Relaxed structures from a DFT study of the reaction BH3(g) → BH2* + H* (dissociative adsorption) at the two atoms of one dimer (bare Si and bare Si) on clean Si(001)-2×1, with one Ga atom just under the site

They can include metastable forms and reference structures, such as a clean host or a free molecule. Learned potentials proposed many of the starting structures, and made any amorphous part.

A slab (BGaH35Si111, net moment 1 μB), relaxed in r2SCAN+rVV10 with the first 64 atoms held:
148
Lattice="15.3748 0 0 0 15.3748 0 0 0 25" pbc="T T F"
H 1.922 0.789 6
H 5.766 0.789 6
H 9.609 0.789 6
H 13.453 0.789 6
H 1.922 3.055 6
H 5.766 3.055 6
H 9.609 3.055 6
H 13.453 3.055 6
H 1.922 4.633 6
H 5.766 4.633 6
H 9.609 4.633 6
H 13.453 4.633 6
H 1.922 6.899 6
H 5.766 6.899 6
H 9.609 6.899 6
H 13.453 6.899 6
H 1.922 8.476 6
H 5.766 8.476 6
H 9.609 8.476 6
H 13.453 8.476 6
H 1.922 10.742 6
H 5.766 10.742 6
H 9.609 10.742 6
H 13.453 10.742 6
H 1.922 12.32 6
H 5.766 12.32 6
H 9.609 12.32 6
H 13.453 12.32 6
H 1.922 14.586 6
H 5.766 14.586 6
H 9.609 14.586 6
H 13.453 14.586 6
Si 1.922 1.922 6.968
Si 5.766 1.922 6.968
Si 9.609 1.922 6.968
Si 13.453 1.922 6.968
Si 1.922 5.766 6.968
Si 5.766 5.766 6.968
Si 9.609 5.766 6.968
Si 13.453 5.766 6.968
Si 1.922 9.609 6.968
Si 5.766 9.609 6.968
Si 9.609 9.609 6.968
Si 13.453 9.609 6.968
Si 1.922 13.453 6.968
Si 5.766 13.453 6.968
Si 9.609 13.453 6.968
Si 13.453 13.453 6.968
Si 0 1.922 8.327
Si 3.844 1.922 8.327
Si 7.687 1.922 8.327
Si 11.531 1.922 8.327
Si 0 5.766 8.327
Si 3.844 5.766 8.327
Si 7.687 5.766 8.327
Si 11.531 5.766 8.327
Si 0 9.609 8.327
Si 3.844 9.609 8.327
Si 7.687 9.609 8.327
Si 11.531 9.609 8.327
Si 0 13.453 8.327
Si 3.844 13.453 8.327
Si 7.687 13.453 8.327
Si 11.531 13.453 8.327
Si 3.906 -0.001 9.674
Si 11.603 -0.001 9.677
Si 15.366 -0.001 9.681
Si 3.863 3.843 9.68
Si 7.64 3.847 9.693
Si 11.561 3.843 9.678
Si 15.315 3.843 9.676
Si 3.891 7.697 9.676
Si 7.659 7.681 9.701
Si 11.54 7.673 9.72
Si 15.342 7.691 9.682
Si 3.871 11.532 9.689
Si 7.628 11.532 9.682
Si 11.558 11.535 9.676
Si 15.324 11.534 9.676
Si 7.675 15.373 9.682
Si 1.959 -0.001 10.939
Si 1.893 3.841 10.933
Si 9.609 3.826 10.947
Si 1.937 7.693 10.935
Si 1.899 11.531 10.94
Si 9.592 11.511 10.926
Si 9.65 15.341 10.934
Si 9.581 7.615 11.037
Si 5.79 0.001 11.125
Si 13.493 0.001 11.133
Si 13.437 3.848 11.136
Si 5.737 3.867 11.133
Si 5.765 7.714 11.134
Si 13.462 7.697 11.136
Si 13.439 11.546 11.123
Si 5.749 11.535 11.153
Si 9.683 1.892 12.239
Si 1.933 1.922 12.263
Si 1.886 5.766 12.251
Si 1.929 9.61 12.269
Si 9.587 9.61 12.263
Si 9.62 13.426 12.268
Si 1.931 13.453 12.266
Si 9.606 5.64 12.403
Si 5.745 1.93 12.512
Si 13.481 1.92 12.535
Si 5.681 5.797 12.519
Si 13.475 5.777 12.539
Si 13.472 9.635 12.527
Si 5.772 13.47 12.55
Si 13.468 13.457 12.543
Si 5.793 9.624 12.579
Si 7.794 1.96 13.715
Si 3.742 1.825 13.804
Si 11.465 1.837 13.779
Si 0.12 2.034 13.798
Si 0.102 5.662 13.8
Si 11.485 5.793 13.811
Si 3.684 5.896 13.774
Si 3.746 9.512 13.805
Si 11.44 9.616 13.756
Si 0.11 9.729 13.801
Si 7.842 9.808 13.828
Si 0.117 13.352 13.801
Si 7.803 13.394 13.805
Si 3.745 13.569 13.805
Si 11.445 13.57 13.802
Ga 7.56 5.904 13.97
Si 1.001 0.007 14.536
Si 8.776 0.013 14.5
Si 2.847 3.858 14.525
Si 0.984 7.697 14.533
Si 2.857 11.539 14.538
Si 8.633 3.951 14.58
Si 10.502 11.592 14.559
Si 8.568 7.838 14.842
Si 10.931 3.813 14.916
Si 10.921 7.726 15.016
Si 10.98 0.023 15.246
Si 3.224 0.009 15.263
Si 0.627 3.848 15.259
Si 3.205 7.696 15.259
Si 0.633 11.54 15.264
Si 8.288 11.615 15.303
H 8.454 7.897 16.451
B 9.828 7.826 16.729
H 9.803 6.797 17.341
H 9.932 8.878 17.291

A slab (BGaH35Si111, net moment 1 μB), relaxed in r2SCAN+rVV10 with the first 64 atoms held:
148
Lattice="15.3748 0 0 0 15.3748 0 0 0 25" pbc="T T F"
H 1.922 0.789 6
H 5.766 0.789 6
H 9.609 0.789 6
H 13.453 0.789 6
H 1.922 3.055 6
H 5.766 3.055 6
H 9.609 3.055 6
H 13.453 3.055 6
H 1.922 4.633 6
H 5.766 4.633 6
H 9.609 4.633 6
H 13.453 4.633 6
H 1.922 6.899 6
H 5.766 6.899 6
H 9.609 6.899 6
H 13.453 6.899 6
H 1.922 8.476 6
H 5.766 8.476 6
H 9.609 8.476 6
H 13.453 8.476 6
H 1.922 10.742 6
H 5.766 10.742 6
H 9.609 10.742 6
H 13.453 10.742 6
H 1.922 12.32 6
H 5.766 12.32 6
H 9.609 12.32 6
H 13.453 12.32 6
H 1.922 14.586 6
H 5.766 14.586 6
H 9.609 14.586 6
H 13.453 14.586 6
Si 1.922 1.922 6.968
Si 5.766 1.922 6.968
Si 9.609 1.922 6.968
Si 13.453 1.922 6.968
Si 1.922 5.766 6.968
Si 5.766 5.766 6.968
Si 9.609 5.766 6.968
Si 13.453 5.766 6.968
Si 1.922 9.609 6.968
Si 5.766 9.609 6.968
Si 9.609 9.609 6.968
Si 13.453 9.609 6.968
Si 1.922 13.453 6.968
Si 5.766 13.453 6.968
Si 9.609 13.453 6.968
Si 13.453 13.453 6.968
Si 0 1.922 8.327
Si 3.844 1.922 8.327
Si 7.687 1.922 8.327
Si 11.531 1.922 8.327
Si 0 5.766 8.327
Si 3.844 5.766 8.327
Si 7.687 5.766 8.327
Si 11.531 5.766 8.327
Si 0 9.609 8.327
Si 3.844 9.609 8.327
Si 7.687 9.609 8.327
Si 11.531 9.609 8.327
Si 0 13.453 8.327
Si 3.844 13.453 8.327
Si 7.687 13.453 8.327
Si 11.531 13.453 8.327
Si 3.906 -0.001 9.673
Si 11.606 -0.001 9.675
Si 15.365 -0.001 9.682
Si 3.866 3.844 9.68
Si 7.64 3.847 9.693
Si 11.562 3.842 9.676
Si 15.318 3.842 9.675
Si 3.89 7.697 9.676
Si 7.653 7.68 9.7
Si 11.531 7.672 9.722
Si 15.342 7.691 9.682
Si 3.873 11.532 9.69
Si 7.629 11.532 9.683
Si 11.557 11.535 9.676
Si 15.325 11.535 9.675
Si 7.677 15.373 9.682
Si 1.959 0 10.939
Si 1.895 3.842 10.933
Si 9.611 3.819 10.944
Si 1.936 7.694 10.936
Si 1.9 11.532 10.939
Si 9.593 11.505 10.929
Si 9.654 15.338 10.931
Si 9.57 7.605 11.042
Si 5.79 0.003 11.122
Si 13.492 0.002 11.135
Si 13.44 3.845 11.132
Si 5.739 3.873 11.136
Si 5.76 7.717 11.136
Si 13.457 7.698 11.133
Si 13.44 11.549 11.121
Si 5.751 11.535 11.156
Si 9.682 1.886 12.237
Si 1.933 1.923 12.263
Si 1.889 5.766 12.251
Si 1.927 9.613 12.268
Si 9.561 9.602 12.266
Si 9.621 13.424 12.267
Si 1.929 13.454 12.265
Si 9.591 5.624 12.41
Si 5.744 1.933 12.509
Si 13.48 1.922 12.538
Si 5.692 5.803 12.526
Si 13.489 5.777 12.53
Si 13.478 9.636 12.522
Si 5.771 13.475 12.547
Si 13.466 13.458 12.546
Si 5.797 9.626 12.583
Si 7.792 1.98 13.708
Si 11.436 9.658 13.736
Si 3.743 1.828 13.803
Si 11.462 1.84 13.78
Si 0.121 2.035 13.797
Si 0.108 5.662 13.801
Si 11.498 5.752 13.792
Si 3.689 5.898 13.773
Si 3.746 9.515 13.802
Si 0.112 9.733 13.802
Si 7.839 9.779 13.847
Si 0.116 13.352 13.802
Si 7.804 13.414 13.798
Si 3.744 13.572 13.803
Si 11.443 13.579 13.806
Ga 7.558 5.971 13.999
Si 1.001 0.008 14.535
Si 8.77 0.036 14.499
Si 2.85 3.861 14.525
Si 0.985 7.699 14.531
Si 2.857 11.542 14.537
Si 8.599 3.983 14.582
Si 10.47 11.614 14.56
Si 10.68 7.717 14.769
Si 10.898 3.806 14.922
Si 8.362 7.876 15.107
Si 3.224 0.011 15.261
Si 10.975 0.03 15.251
Si 0.629 3.847 15.261
Si 3.204 7.699 15.255
Si 0.633 11.543 15.267
Si 8.263 11.623 15.286
H 10.97 7.773 16.352
B 9.61 7.854 16.731
H 9.568 6.824 17.34
H 9.704 8.904 17.3
